Relaxed structures from a DFT study of these cases:
- a 2-atom Ti cluster on Ru(0001), with a full layer of H in fcc hollows
- a single Ti adatom on Ru(0001), with a full layer of H in fcc hollows
- a 3-atom Ti cluster on Ru(0001), with a full layer of H in fcc hollows

They can include metastable forms and reference structures, such as a clean host or a free molecule. Learned potentials proposed many of the starting structures, and made any amorphous part.

A slab (H16Ru64Ti), relaxed in r2SCAN+rVV10 with the first 32 atoms held:
81
Lattice="10.788 0 0 -5.394 9.3427 0 0 0 25.9" pbc="T T F"
Ru -0.002 1.559 2
Ru 2.695 1.559 2
Ru 5.392 1.559 2
Ru 8.089 1.559 2
Ru -1.35 3.894 2
Ru 1.347 3.894 2
Ru 4.044 3.894 2
Ru 6.741 3.894 2
Ru -2.699 6.23 2
Ru -0.002 6.23 2
Ru 2.695 6.23 2
Ru 5.392 6.23 2
Ru -4.047 8.566 2
Ru -1.35 8.566 2
Ru 1.347 8.566 2
Ru 4.044 8.566 2
Ru 1.347 0.78 4.126
Ru 4.044 0.78 4.126
Ru 6.741 0.78 4.126
Ru 9.438 0.78 4.126
Ru -0.002 3.116 4.126
Ru 2.695 3.116 4.126
Ru 5.392 3.116 4.126
Ru 8.089 3.116 4.126
Ru -1.35 5.452 4.126
Ru 1.347 5.452 4.126
Ru 4.044 5.452 4.126
Ru 6.741 5.452 4.126
Ru -2.699 7.787 4.126
Ru -0.002 7.787 4.126
Ru 2.695 7.787 4.126
Ru 5.392 7.787 4.126
Ru 0.002 1.547 6.238
Ru 2.692 1.547 6.238
Ru 5.393 1.564 6.234
Ru 8.089 1.564 6.234
Ru -1.353 3.896 6.238
Ru 1.347 3.889 6.227
Ru 4.046 3.896 6.239
Ru 6.741 3.895 6.238
Ru -2.705 6.226 6.236
Ru -0.006 6.229 6.234
Ru 2.699 6.229 6.234
Ru 5.399 6.226 6.236
Ru -4.047 8.565 6.215
Ru -1.336 8.578 6.194
Ru 1.346 8.56 6.235
Ru 4.03 8.579 6.194
Ru 4.067 0.793 8.336
Ru 6.741 0.771 8.339
Ru 9.415 0.792 8.337
Ru 0.007 3.108 8.341
Ru 2.687 3.107 8.341
Ru 5.39 3.109 8.339
Ru 8.092 3.109 8.339
Ru -1.324 5.431 8.347
Ru 4.018 5.43 8.346
Ru 1.347 5.451 8.336
Ru -2.623 7.757 8.339
Ru 0.005 7.788 8.341
Ru 2.69 7.789 8.341
Ru 5.316 7.757 8.338
Ru 1.346 0.775 8.433
Ru 6.74 5.484 8.511
H 5.401 0.005 9.388
H 8.081 0.005 9.387
H 1.347 2.325 9.41
H 4.052 2.337 9.374
H 6.741 2.342 9.374
H 9.43 2.338 9.374
H 5.396 4.632 9.378
H 8.086 4.632 9.378
H 0 4.662 9.384
H 2.693 4.663 9.383
H -1.36 7 9.417
H 1.348 7.012 9.373
H 4.054 7 9.417
H 0.018 0.092 9.472
H 2.679 0.086 9.468
H 6.74 5.919 10.142
Ti -4.048 7.916 10.11

A slab (H16Ru64Ti), relaxed in r2SCAN+rVV10 with the first 32 atoms held:
81
Lattice="10.788 0 0 -5.394 9.3427 0 0 0 25.9" pbc="T T F"
Ru -0.002 1.559 2
Ru 2.695 1.559 2
Ru 5.392 1.559 2
Ru 8.089 1.559 2
Ru -1.35 3.894 2
Ru 1.347 3.894 2
Ru 4.044 3.894 2
Ru 6.741 3.894 2
Ru -2.699 6.23 2
Ru -0.002 6.23 2
Ru 2.695 6.23 2
Ru 5.392 6.23 2
Ru -4.047 8.566 2
Ru -1.35 8.566 2
Ru 1.347 8.566 2
Ru 4.044 8.566 2
Ru 1.347 0.78 4.126
Ru 4.044 0.78 4.126
Ru 6.741 0.78 4.126
Ru 9.438 0.78 4.126
Ru -0.002 3.116 4.126
Ru 2.695 3.116 4.126
Ru 5.392 3.116 4.126
Ru 8.089 3.116 4.126
Ru -1.35 5.452 4.126
Ru 1.347 5.452 4.126
Ru 4.044 5.452 4.126
Ru 6.741 5.452 4.126
Ru -2.699 7.787 4.126
Ru -0.002 7.787 4.126
Ru 2.695 7.787 4.126
Ru 5.392 7.787 4.126
Ru 0.005 1.55 6.221
Ru 2.687 1.558 6.236
Ru 5.387 1.558 6.234
Ru 8.092 1.557 6.232
Ru -1.36 3.911 6.193
Ru 1.348 3.896 6.217
Ru 4.05 3.906 6.203
Ru 6.738 3.889 6.235
Ru -2.695 6.233 6.248
Ru 0.007 6.22 6.242
Ru 2.69 6.22 6.242
Ru 5.389 6.234 6.232
Ru -4.048 8.564 6.237
Ru -1.352 8.569 6.24
Ru 1.346 8.559 6.227
Ru 4.044 8.569 6.237
Ru 4.06 0.765 8.346
Ru 6.737 0.783 8.336
Ru 9.41 0.754 8.341
Ru -0.086 3.079 8.304
Ru 2.756 3.088 8.349
Ru 5.394 3.118 8.34
Ru 8.089 3.131 8.342
Ru 6.729 5.444 8.341
Ru -1.373 5.459 8.316
Ru 4.07 5.469 8.333
Ru -2.7 7.78 8.338
Ru -0.002 7.79 8.341
Ru 2.686 7.788 8.34
Ru 5.385 7.781 8.336
Ru 1.341 0.821 8.512
Ru 1.301 5.43 8.528
H 5.388 0.001 9.383
H 8.083 0.002 9.385
H 4.032 2.324 9.411
H 6.744 2.344 9.366
H -1.326 2.365 9.419
H 2.735 4.698 9.421
H 5.401 4.669 9.391
H 8.08 4.676 9.384
H -1.352 7.014 9.37
H 1.375 7.026 9.389
H 4.031 7.009 9.378
H 6.738 7.009 9.374
H -2.721 9.317 9.381
H 5.41 9.306 9.383
H 1.338 1.287 10.128
Ti 1.246 3.314 10.104
H 0.663 5.252 10.064

A slab (H16Ru64Ti), relaxed in RPBE with the first 32 atoms held:
81
Lattice="10.788 0 0 -5.394 9.3427 0 0 0 25.9" pbc="T T F"
Ru -0.002 1.559 2
Ru 2.695 1.559 2
Ru 5.392 1.559 2
Ru 8.089 1.559 2
Ru -1.35 3.894 2
Ru 1.347 3.894 2
Ru 4.044 3.894 2
Ru 6.741 3.894 2
Ru -2.699 6.23 2
Ru -0.002 6.23 2
Ru 2.695 6.23 2
Ru 5.392 6.23 2
Ru -4.047 8.566 2
Ru -1.35 8.566 2
Ru 1.347 8.566 2
Ru 4.044 8.566 2
Ru 1.347 0.78 4.126
Ru 4.044 0.78 4.126
Ru 6.741 0.78 4.126
Ru 9.438 0.78 4.126
Ru -0.002 3.116 4.126
Ru 2.695 3.116 4.126
Ru 5.392 3.116 4.126
Ru 8.089 3.116 4.126
Ru -1.35 5.452 4.126
Ru 1.347 5.452 4.126
Ru 4.044 5.452 4.126
Ru 6.741 5.452 4.126
Ru -2.699 7.787 4.126
Ru -0.002 7.787 4.126
Ru 2.695 7.787 4.126
Ru 5.392 7.787 4.126
Ru -1.358 3.909 6.238
Ru 4.049 3.906 6.248
Ru 0.005 1.55 6.266
Ru 2.686 1.557 6.285
Ru 5.386 1.557 6.281
Ru 8.094 1.557 6.28
Ru 1.349 3.897 6.261
Ru 6.738 3.89 6.281
Ru -2.694 6.233 6.298
Ru 0.009 6.219 6.289
Ru 2.688 6.22 6.289
Ru 5.389 6.233 6.282
Ru -4.048 8.567 6.284
Ru -1.351 8.568 6.289
Ru 1.346 8.559 6.274
Ru 4.045 8.569 6.286
Ru 4.057 0.765 8.438
Ru 6.737 0.783 8.43
Ru 9.415 0.756 8.433
Ru -0.069 3.085 8.396
Ru 2.744 3.093 8.439
Ru 5.394 3.117 8.43
Ru 8.089 3.129 8.434
Ru 6.73 5.444 8.436
Ru -1.368 5.456 8.407
Ru 4.063 5.465 8.425
Ru -2.702 7.784 8.429
Ru 0 7.789 8.432
Ru 2.685 7.787 8.431
Ru 5.387 7.786 8.427
Ru 1.341 0.816 8.655
Ru 1.306 5.432 8.676
H 5.392 0.001 9.491
H 8.082 0.004 9.492
H 4.033 2.329 9.513
H 6.744 2.344 9.478
H -1.325 2.372 9.521
H 5.4 4.67 9.499
H 8.082 4.673 9.494
H -1.351 7.012 9.476
H 1.378 7.039 9.523
H 4.032 7.01 9.483
H 6.738 7.005 9.482
H -2.716 9.309 9.52
H 5.404 9.299 9.522
H 2.743 4.698 9.565
H 0.683 5.275 10.23
H 1.34 1.268 10.285
Ti 1.242 3.313 10.254

A slab (H16Ru64Ti), relaxed in PBEsol with the first 32 atoms held:
81
Lattice="10.788 0 0 -5.394 9.3427 0 0 0 25.9" pbc="T T F"
Ru -0.002 1.559 2
Ru 2.695 1.559 2
Ru 5.392 1.559 2
Ru 8.089 1.559 2
Ru -1.35 3.894 2
Ru 1.347 3.894 2
Ru 4.044 3.894 2
Ru 6.741 3.894 2
Ru -2.699 6.23 2
Ru -0.002 6.23 2
Ru 2.695 6.23 2
Ru 5.392 6.23 2
Ru -4.047 8.566 2
Ru -1.35 8.566 2
Ru 1.347 8.566 2
Ru 4.044 8.566 2
Ru 1.347 0.78 4.126
Ru 4.044 0.78 4.126
Ru 6.741 0.78 4.126
Ru 9.438 0.78 4.126
Ru -0.002 3.116 4.126
Ru 2.695 3.116 4.126
Ru 5.392 3.116 4.126
Ru 8.089 3.116 4.126
Ru -1.35 5.452 4.126
Ru 1.347 5.452 4.126
Ru 4.044 5.452 4.126
Ru 6.741 5.452 4.126
Ru -2.699 7.787 4.126
Ru -0.002 7.787 4.126
Ru 2.695 7.787 4.126
Ru 5.392 7.787 4.126
Ru 0.004 1.556 6.228
Ru 2.689 1.557 6.229
Ru 5.389 1.557 6.225
Ru 8.093 1.557 6.225
Ru -1.364 3.906 6.189
Ru 1.347 3.892 6.211
Ru 4.057 3.906 6.191
Ru 6.741 3.89 6.226
Ru -2.7 6.236 6.224
Ru 0 6.218 6.231
Ru 2.694 6.218 6.231
Ru 5.393 6.235 6.225
Ru -4.047 8.565 6.229
Ru -1.352 8.566 6.229
Ru 1.347 8.56 6.221
Ru 4.045 8.567 6.229
Ru 4.069 0.758 8.334
Ru 6.741 0.779 8.323
Ru 9.412 0.759 8.335
Ru -0.081 3.088 8.326
Ru 2.776 3.088 8.333
Ru 5.4 3.117 8.328
Ru 8.082 3.116 8.328
Ru 6.74 5.444 8.326
Ru -1.372 5.462 8.325
Ru 4.067 5.463 8.325
Ru -2.696 7.783 8.326
Ru 0.007 7.779 8.328
Ru 2.687 7.778 8.329
Ru 5.389 7.784 8.326
Ru 1.347 5.447 8.41
Ru 1.348 0.811 8.467
H 4.05 2.32 9.402
H 6.741 2.34 9.361
H 9.431 2.322 9.403
H 5.403 4.675 9.373
H 8.08 4.676 9.373
H 0.001 4.769 9.449
H 2.69 4.766 9.45
H -4.048 7.013 9.358
H -1.361 7.006 9.361
H 1.349 7.002 9.394
H 4.053 7.011 9.361
H -2.704 9.312 9.367
H 0.001 9.335 9.369
H 2.693 9.333 9.37
H 5.398 9.314 9.367
H 1.352 1.235 10.096
Ti 1.341 3.251 10.088

A slab (H16Ru64Ti2), relaxed in r2SCAN+rVV10 with the first 32 atoms held:
82
Lattice="10.788 0 0 -5.394 9.3427 0 0 0 25.9" pbc="T T F"
Ru -0.002 1.559 2
Ru 2.695 1.559 2
Ru 5.392 1.559 2
Ru 8.089 1.559 2
Ru -1.35 3.894 2
Ru 1.347 3.894 2
Ru 4.044 3.894 2
Ru 6.741 3.894 2
Ru -2.699 6.23 2
Ru -0.002 6.23 2
Ru 2.695 6.23 2
Ru 5.392 6.23 2
Ru -4.047 8.566 2
Ru -1.35 8.566 2
Ru 1.347 8.566 2
Ru 4.044 8.566 2
Ru 1.347 0.78 4.126
Ru 4.044 0.78 4.126
Ru 6.741 0.78 4.126
Ru 9.438 0.78 4.126
Ru -0.002 3.116 4.126
Ru 2.695 3.116 4.126
Ru 5.392 3.116 4.126
Ru 8.089 3.116 4.126
Ru -1.35 5.452 4.126
Ru 1.347 5.452 4.126
Ru 4.044 5.452 4.126
Ru 6.741 5.452 4.126
Ru -2.699 7.787 4.126
Ru -0.002 7.787 4.126
Ru 2.695 7.787 4.126
Ru 5.392 7.787 4.126
Ru 8.079 1.542 6.19
Ru 0.001 1.563 6.237
Ru 2.702 1.558 6.23
Ru 5.4 1.563 6.244
Ru -1.355 3.889 6.197
Ru 1.34 3.901 6.244
Ru 4.054 3.9 6.233
Ru 6.744 3.906 6.231
Ru -2.692 6.226 6.22
Ru -0.005 6.233 6.233
Ru 2.69 6.231 6.247
Ru 5.386 6.234 6.211
Ru -4.06 8.572 6.202
Ru -1.345 8.566 6.242
Ru 1.346 8.562 6.245
Ru 4.043 8.566 6.238
Ru 1.349 0.785 8.331
Ru 4.042 0.815 8.34
Ru 6.762 0.773 8.335
Ru 9.442 0.78 8.337
Ru 2.699 3.115 8.337
Ru 8.156 3.073 8.335
Ru 1.368 5.445 8.348
Ru 4.043 5.466 8.338
Ru 2.717 7.794 8.339
Ru 5.373 7.8 8.338
Ru -2.708 7.859 8.346
Ru 0.013 3.113 8.354
Ru 5.391 3.121 8.429
Ru -1.325 5.41 8.425
Ru 6.759 5.53 8.423
Ru -0.031 7.773 8.496
H 5.442 0.017 9.351
H 10.773 0.016 9.374
H 1.348 2.343 9.376
H 4.055 2.349 9.412
H 9.416 2.354 9.432
H -0.011 4.695 9.442
H 2.693 4.683 9.376
H 1.385 7.027 9.365
H 4.048 7.016 9.393
H -2.663 9.312 9.42
H 2.684 9.337 9.394
H 6.611 2.289 9.47
H 5.355 4.623 9.474
H -3.973 7.053 9.475
Ti 7.239 4.123 10.196
Ti -1.971 6.552 10.245
H -0.343 7.641 10.153
H -2.717 5.283 11.461

A slab (H16Ru64Ti2), relaxed in r2SCAN+rVV10 with the first 32 atoms held:
82
Lattice="10.788 0 0 -5.394 9.3427 0 0 0 25.9" pbc="T T F"
Ru -0.002 1.559 2
Ru 2.695 1.559 2
Ru 5.392 1.559 2
Ru 8.089 1.559 2
Ru -1.35 3.894 2
Ru 1.347 3.894 2
Ru 4.044 3.894 2
Ru 6.741 3.894 2
Ru -2.699 6.23 2
Ru -0.002 6.23 2
Ru 2.695 6.23 2
Ru 5.392 6.23 2
Ru -4.047 8.566 2
Ru -1.35 8.566 2
Ru 1.347 8.566 2
Ru 4.044 8.566 2
Ru 1.347 0.78 4.126
Ru 4.044 0.78 4.126
Ru 6.741 0.78 4.126
Ru 9.438 0.78 4.126
Ru -0.002 3.116 4.126
Ru 2.695 3.116 4.126
Ru 5.392 3.116 4.126
Ru 8.089 3.116 4.126
Ru -1.35 5.452 4.126
Ru 1.347 5.452 4.126
Ru 4.044 5.452 4.126
Ru 6.741 5.452 4.126
Ru -2.699 7.787 4.126
Ru -0.002 7.787 4.126
Ru 2.695 7.787 4.126
Ru 5.392 7.787 4.126
Ru 2.697 1.545 6.202
Ru -0.006 1.566 6.23
Ru 5.392 1.553 6.213
Ru 8.079 1.564 6.232
Ru -1.358 3.901 6.244
Ru 1.344 3.9 6.243
Ru 4.044 3.903 6.221
Ru 6.729 3.889 6.23
Ru -2.678 6.228 6.188
Ru 2.693 6.227 6.23
Ru 5.396 6.23 6.192
Ru -4.053 8.569 6.237
Ru -1.35 8.566 6.239
Ru 1.348 8.562 6.248
Ru 4.041 8.557 6.243
Ru -0.001 6.231 6.251
Ru 1.342 0.782 8.332
Ru 4.046 0.758 8.337
Ru 6.727 0.775 8.339
Ru 9.437 0.784 8.337
Ru -0.025 3.094 8.337
Ru 2.639 3.075 8.345
Ru -1.368 5.472 8.344
Ru 6.739 5.537 8.317
Ru -2.701 7.791 8.338
Ru -0.019 7.805 8.34
Ru 2.689 7.812 8.349
Ru 5.32 3.098 8.421
Ru 8.084 3.124 8.44
Ru 4.066 5.497 8.425
Ru 5.386 7.806 8.354
Ru 1.377 5.431 8.496
H -0.034 4.724 9.347
H 5.383 0.003 9.396
H 9.422 2.324 9.404
H 1.362 2.387 9.422
H -1.343 7 9.397
H 1.311 7.029 9.365
H 4.028 6.995 9.441
H 6.741 6.972 9.433
H -2.705 9.325 9.373
H 2.691 9.339 9.377
H 5.389 9.34 9.377
H 6.787 2.335 9.475
H 3.975 2.389 9.474
H -2.465 4.463 9.568
H 1.662 5.218 10.149
Ti 6.346 4.241 10.184
Ti 3.433 4.368 10.244
H 4.912 4.348 11.447

A slab (H16Ru64Ti2), relaxed in RPBE with the first 32 atoms held:
82
Lattice="10.788 0 0 -5.394 9.3427 0 0 0 25.9" pbc="T T F"
Ru -0.002 1.559 2
Ru 2.695 1.559 2
Ru 5.392 1.559 2
Ru 8.089 1.559 2
Ru -1.35 3.894 2
Ru 1.347 3.894 2
Ru 4.044 3.894 2
Ru 6.741 3.894 2
Ru -2.699 6.23 2
Ru -0.002 6.23 2
Ru 2.695 6.23 2
Ru 5.392 6.23 2
Ru -4.047 8.566 2
Ru -1.35 8.566 2
Ru 1.347 8.566 2
Ru 4.044 8.566 2
Ru 1.347 0.78 4.126
Ru 4.044 0.78 4.126
Ru 6.741 0.78 4.126
Ru 9.438 0.78 4.126
Ru -0.002 3.116 4.126
Ru 2.695 3.116 4.126
Ru 5.392 3.116 4.126
Ru 8.089 3.116 4.126
Ru -1.35 5.452 4.126
Ru 1.347 5.452 4.126
Ru 4.044 5.452 4.126
Ru 6.741 5.452 4.126
Ru -2.699 7.787 4.126
Ru -0.002 7.787 4.126
Ru 2.695 7.787 4.126
Ru 5.392 7.787 4.126
Ru 2.696 1.547 6.247
Ru -2.681 6.229 6.232
Ru 5.396 6.229 6.239
Ru -0.005 1.566 6.277
Ru 5.392 1.554 6.259
Ru 8.08 1.564 6.278
Ru -1.358 3.899 6.292
Ru 1.346 3.9 6.293
Ru 4.045 3.902 6.27
Ru 6.73 3.889 6.277
Ru 0 6.228 6.302
Ru 2.694 6.227 6.278
Ru -4.052 8.567 6.283
Ru -1.351 8.566 6.288
Ru 1.349 8.562 6.299
Ru 4.041 8.556 6.293
Ru 1.344 0.781 8.423
Ru 4.043 0.761 8.428
Ru 6.729 0.778 8.428
Ru 9.436 0.784 8.43
Ru -0.023 3.1 8.425
Ru 2.647 3.083 8.442
Ru -1.365 5.467 8.432
Ru 6.737 5.524 8.406
Ru -2.704 7.79 8.43
Ru -0.015 7.802 8.43
Ru 2.688 7.808 8.44
Ru 5.387 7.806 8.447
Ru 5.327 3.099 8.531
Ru 8.083 3.125 8.547
Ru 4.066 5.488 8.544
Ru 1.37 5.434 8.622
H 5.382 0.004 9.5
H 10.786 0 9.488
H 9.424 2.321 9.517
H 1.365 2.381 9.524
H -0.042 4.722 9.481
H -1.346 7.003 9.5
H 1.311 7.038 9.497
H 6.742 6.968 9.536
H -2.705 9.323 9.483
H 2.692 9.342 9.485
H 6.787 2.34 9.604
H 3.966 2.391 9.594
H 4.034 7.003 9.555
H -2.474 4.455 9.694
Ti 6.322 4.255 10.337
H 1.631 5.228 10.295
Ti 3.414 4.376 10.403
H 4.894 4.354 11.633

A slab (H16Ru64Ti2), relaxed in PBEsol with the first 32 atoms held:
82
Lattice="10.788 0 0 -5.394 9.3427 0 0 0 25.9" pbc="T T F"
Ru -0.002 1.559 2
Ru 2.695 1.559 2
Ru 5.392 1.559 2
Ru 8.089 1.559 2
Ru -1.35 3.894 2
Ru 1.347 3.894 2
Ru 4.044 3.894 2
Ru 6.741 3.894 2
Ru -2.699 6.23 2
Ru -0.002 6.23 2
Ru 2.695 6.23 2
Ru 5.392 6.23 2
Ru -4.047 8.566 2
Ru -1.35 8.566 2
Ru 1.347 8.566 2
Ru 4.044 8.566 2
Ru 1.347 0.78 4.126
Ru 4.044 0.78 4.126
Ru 6.741 0.78 4.126
Ru 9.438 0.78 4.126
Ru -0.002 3.116 4.126
Ru 2.695 3.116 4.126
Ru 5.392 3.116 4.126
Ru 8.089 3.116 4.126
Ru -1.35 5.452 4.126
Ru 1.347 5.452 4.126
Ru 4.044 5.452 4.126
Ru 6.741 5.452 4.126
Ru -2.699 7.787 4.126
Ru -0.002 7.787 4.126
Ru 2.695 7.787 4.126
Ru 5.392 7.787 4.126
Ru 2.696 1.545 6.197
Ru -0.005 1.564 6.222
Ru 5.393 1.55 6.205
Ru 8.079 1.564 6.225
Ru -1.357 3.9 6.234
Ru 1.344 3.898 6.234
Ru 4.043 3.903 6.215
Ru 6.727 3.894 6.227
Ru -2.679 6.23 6.186
Ru 0.001 6.231 6.234
Ru 2.697 6.226 6.226
Ru 5.399 6.229 6.192
Ru -4.051 8.566 6.227
Ru -1.349 8.565 6.228
Ru 1.35 8.561 6.236
Ru 4.042 8.559 6.234
Ru 1.342 0.78 8.32
Ru 4.042 0.757 8.327
Ru 6.729 0.773 8.326
Ru 9.435 0.785 8.325
Ru -0.034 3.099 8.329
Ru 2.638 3.067 8.332
Ru -1.349 5.47 8.322
Ru 6.746 5.532 8.325
Ru -2.7 7.791 8.323
Ru -0.014 7.799 8.325
Ru 2.691 7.808 8.336
Ru 5.389 7.803 8.34
Ru 5.314 3.087 8.405
Ru 8.084 3.111 8.401
Ru 4.074 5.496 8.415
Ru 1.373 5.433 8.456
H -0.031 4.704 9.346
H 10.781 0.001 9.362
H 9.423 2.339 9.396
H 1.345 2.372 9.401
H -2.631 4.62 9.428
H -1.339 7.007 9.375
H 1.32 7.027 9.356
H 4.035 7.01 9.423
H 6.738 7.001 9.412
H -2.704 9.326 9.361
H -0.011 9.339 9.376
H 2.69 9.338 9.363
H 6.799 2.32 9.45
H 3.965 2.357 9.458
H 1.629 5.232 10.11
Ti 6.262 4.204 10.18
Ti 3.401 4.359 10.223
H 4.851 4.291 11.446

A slab (H16Ru64Ti3), relaxed in r2SCAN+rVV10 with the first 32 atoms held:
83
Lattice="10.788 0 0 -5.394 9.3427 0 0 0 25.9" pbc="T T F"
Ru -0.002 1.559 2
Ru 2.695 1.559 2
Ru 5.392 1.559 2
Ru 8.089 1.559 2
Ru -1.35 3.894 2
Ru 1.347 3.894 2
Ru 4.044 3.894 2
Ru 6.741 3.894 2
Ru -2.699 6.23 2
Ru -0.002 6.23 2
Ru 2.695 6.23 2
Ru 5.392 6.23 2
Ru -4.047 8.566 2
Ru -1.35 8.566 2
Ru 1.347 8.566 2
Ru 4.044 8.566 2
Ru 1.347 0.78 4.126
Ru 4.044 0.78 4.126
Ru 6.741 0.78 4.126
Ru 9.438 0.78 4.126
Ru -0.002 3.116 4.126
Ru 2.695 3.116 4.126
Ru 5.392 3.116 4.126
Ru 8.089 3.116 4.126
Ru -1.35 5.452 4.126
Ru 1.347 5.452 4.126
Ru 4.044 5.452 4.126
Ru 6.741 5.452 4.126
Ru -2.699 7.787 4.126
Ru -0.002 7.787 4.126
Ru 2.695 7.787 4.126
Ru 5.392 7.787 4.126
Ru -0.014 1.569 6.209
Ru 2.7 1.563 6.223
Ru 5.396 1.564 6.201
Ru 8.087 1.551 6.235
Ru -1.35 3.898 6.237
Ru 1.352 3.888 6.212
Ru 4.026 3.883 6.234
Ru 6.75 3.909 6.191
Ru -2.696 6.227 6.243
Ru -0.015 6.249 6.206
Ru 2.702 6.222 6.223
Ru 5.402 6.238 6.216
Ru -4.043 8.565 6.247
Ru -1.357 8.569 6.237
Ru 1.341 8.557 6.246
Ru 4.046 8.552 6.233
Ru 1.288 0.76 8.346
Ru 9.43 0.773 8.335
Ru -0.029 3.117 8.347
Ru 5.455 3.086 8.331
Ru 8.09 3.11 8.329
Ru -1.348 5.433 8.338
Ru 1.29 5.396 8.337
Ru 6.754 5.439 8.333
Ru -0.01 7.776 8.342
Ru 5.381 7.771 8.341
Ru 4.081 0.786 8.424
Ru 6.745 0.771 8.352
Ru 4.089 5.397 8.413
Ru 2.695 7.794 8.427
Ru 2.653 3.09 8.547
Ru -2.701 7.807 8.5
H 5.339 0.005 9.437
H 6.691 2.34 9.425
H 9.417 2.333 9.375
H 5.409 4.614 9.443
H -2.689 4.69 9.382
H 0.034 4.679 9.435
H 6.729 6.943 9.363
H -1.338 6.958 9.376
H -5.339 9.341 9.415
H 2.689 9.342 9.404
H 1.355 2.256 9.511
H 1.351 7.115 9.451
H 4.024 7.072 9.473
Ti 2.655 5.71 10.209
H -2.739 8.082 10.17
Ti 2.742 0.684 10.254
Ti 4.075 3.218 10.345
H 3.469 1.867 11.528
H 3.389 4.562 11.507

A slab (H16Ru64Ti3), relaxed in r2SCAN+rVV10 with the first 32 atoms held:
83
Lattice="10.788 0 0 -5.394 9.3427 0 0 0 25.9" pbc="T T F"
Ru -0.002 1.559 2
Ru 2.695 1.559 2
Ru 5.392 1.559 2
Ru 8.089 1.559 2
Ru -1.35 3.894 2
Ru 1.347 3.894 2
Ru 4.044 3.894 2
Ru 6.741 3.894 2
Ru -2.699 6.23 2
Ru -0.002 6.23 2
Ru 2.695 6.23 2
Ru 5.392 6.23 2
Ru -4.047 8.566 2
Ru -1.35 8.566 2
Ru 1.347 8.566 2
Ru 4.044 8.566 2
Ru 1.347 0.78 4.126
Ru 4.044 0.78 4.126
Ru 6.741 0.78 4.126
Ru 9.438 0.78 4.126
Ru -0.002 3.116 4.126
Ru 2.695 3.116 4.126
Ru 5.392 3.116 4.126
Ru 8.089 3.116 4.126
Ru -1.35 5.452 4.126
Ru 1.347 5.452 4.126
Ru 4.044 5.452 4.126
Ru 6.741 5.452 4.126
Ru -2.699 7.787 4.126
Ru -0.002 7.787 4.126
Ru 2.695 7.787 4.126
Ru 5.392 7.787 4.126
Ru 2.689 1.543 6.227
Ru 0.002 1.572 6.189
Ru 5.393 1.562 6.214
Ru 8.093 1.563 6.242
Ru -1.357 3.895 6.213
Ru 1.351 3.891 6.245
Ru 4.041 3.896 6.216
Ru -2.699 6.235 6.234
Ru -0.002 6.218 6.244
Ru 2.69 6.222 6.234
Ru -4.051 8.574 6.199
Ru -1.356 8.56 6.218
Ru 1.357 8.568 6.189
Ru 4.049 8.566 6.25
Ru 6.741 3.892 6.262
Ru 5.391 6.231 6.267
Ru 6.758 0.789 8.303
Ru 5.4 3.112 8.319
Ru 8.087 3.099 8.345
Ru 4.06 5.441 8.319
Ru 6.733 5.439 8.35
Ru 0.077 7.775 8.3
Ru 2.69 7.799 8.34
Ru 4.144 0.715 8.408
Ru 1.318 0.77 8.404
Ru 9.45 0.778 8.353
Ru 2.791 3.041 8.422
Ru -0.035 3.067 8.369
Ru -2.728 7.805 8.431
Ru 5.394 7.779 8.363
Ru 1.413 5.447 8.468
Ru -1.377 5.502 8.474
H -0.065 4.642 9.335
H 0.038 0.022 9.444
H 8.116 0.009 9.367
H 6.744 2.324 9.368
H -1.317 2.35 9.434
H 8.077 4.629 9.372
H 5.393 4.673 9.377
H -4.025 7.02 9.436
H 4.043 7.024 9.363
H 1.239 7.111 9.457
H 4.554 0.577 10.057
H 3.254 2.921 10.063
H 1.923 5.308 10.07
H -1.334 5.821 10.137
Ti 1.328 3.44 10.224
Ti -1.338 7.777 10.228
Ti 2.587 0.88 10.324
H 1.634 2.056 11.483
H -2.241 8.833 11.507

A slab (H16Ru64Ti3), relaxed in RPBE with the first 32 atoms held:
83
Lattice="10.788 0 0 -5.394 9.3427 0 0 0 25.9" pbc="T T F"
Ru -0.002 1.559 2
Ru 2.695 1.559 2
Ru 5.392 1.559 2
Ru 8.089 1.559 2
Ru -1.35 3.894 2
Ru 1.347 3.894 2
Ru 4.044 3.894 2
Ru 6.741 3.894 2
Ru -2.699 6.23 2
Ru -0.002 6.23 2
Ru 2.695 6.23 2
Ru 5.392 6.23 2
Ru -4.047 8.566 2
Ru -1.35 8.566 2
Ru 1.347 8.566 2
Ru 4.044 8.566 2
Ru 1.347 0.78 4.126
Ru 4.044 0.78 4.126
Ru 6.741 0.78 4.126
Ru 9.438 0.78 4.126
Ru -0.002 3.116 4.126
Ru 2.695 3.116 4.126
Ru 5.392 3.116 4.126
Ru 8.089 3.116 4.126
Ru -1.35 5.452 4.126
Ru 1.347 5.452 4.126
Ru 4.044 5.452 4.126
Ru 6.741 5.452 4.126
Ru -2.699 7.787 4.126
Ru -0.002 7.787 4.126
Ru 2.695 7.787 4.126
Ru 5.392 7.787 4.126
Ru 0.002 1.571 6.234
Ru -4.05 8.573 6.246
Ru 1.355 8.566 6.233
Ru 2.69 1.546 6.278
Ru 5.392 1.56 6.262
Ru 8.094 1.563 6.29
Ru -1.355 3.897 6.258
Ru 1.352 3.892 6.295
Ru 4.039 3.894 6.266
Ru 6.742 3.893 6.311
Ru -2.697 6.236 6.283
Ru -0.002 6.218 6.296
Ru 2.688 6.222 6.282
Ru 5.392 6.232 6.319
Ru -1.356 8.562 6.268
Ru 4.049 8.566 6.299
Ru 6.758 0.786 8.389
Ru 9.449 0.777 8.444
Ru 5.401 3.109 8.405
Ru 8.091 3.102 8.432
Ru 4.058 5.44 8.406
Ru 6.735 5.438 8.44
Ru 0.069 7.777 8.39
Ru 2.692 7.797 8.429
Ru 4.138 0.721 8.517
Ru 1.328 0.775 8.509
Ru 2.783 3.046 8.533
Ru -0.023 3.076 8.46
Ru -2.722 7.807 8.547
Ru 5.393 7.778 8.454
Ru 1.409 5.444 8.584
Ru -1.373 5.495 8.582
H 8.114 0.008 9.477
H -1.315 2.349 9.534
H 6.747 2.322 9.472
H -0.066 4.635 9.481
H 8.068 4.624 9.493
H 5.391 4.669 9.481
H -4.033 7.018 9.55
H 4.044 7.024 9.474
H 0.036 0.022 9.552
H 1.233 7.121 9.569
H 4.558 0.581 10.181
H 3.25 2.925 10.19
H 1.924 5.303 10.197
H -1.337 5.797 10.263
Ti 1.318 3.421 10.381
Ti -1.334 7.763 10.379
Ti 2.585 0.863 10.485
H 1.64 2.048 11.676
H -2.213 8.822 11.696
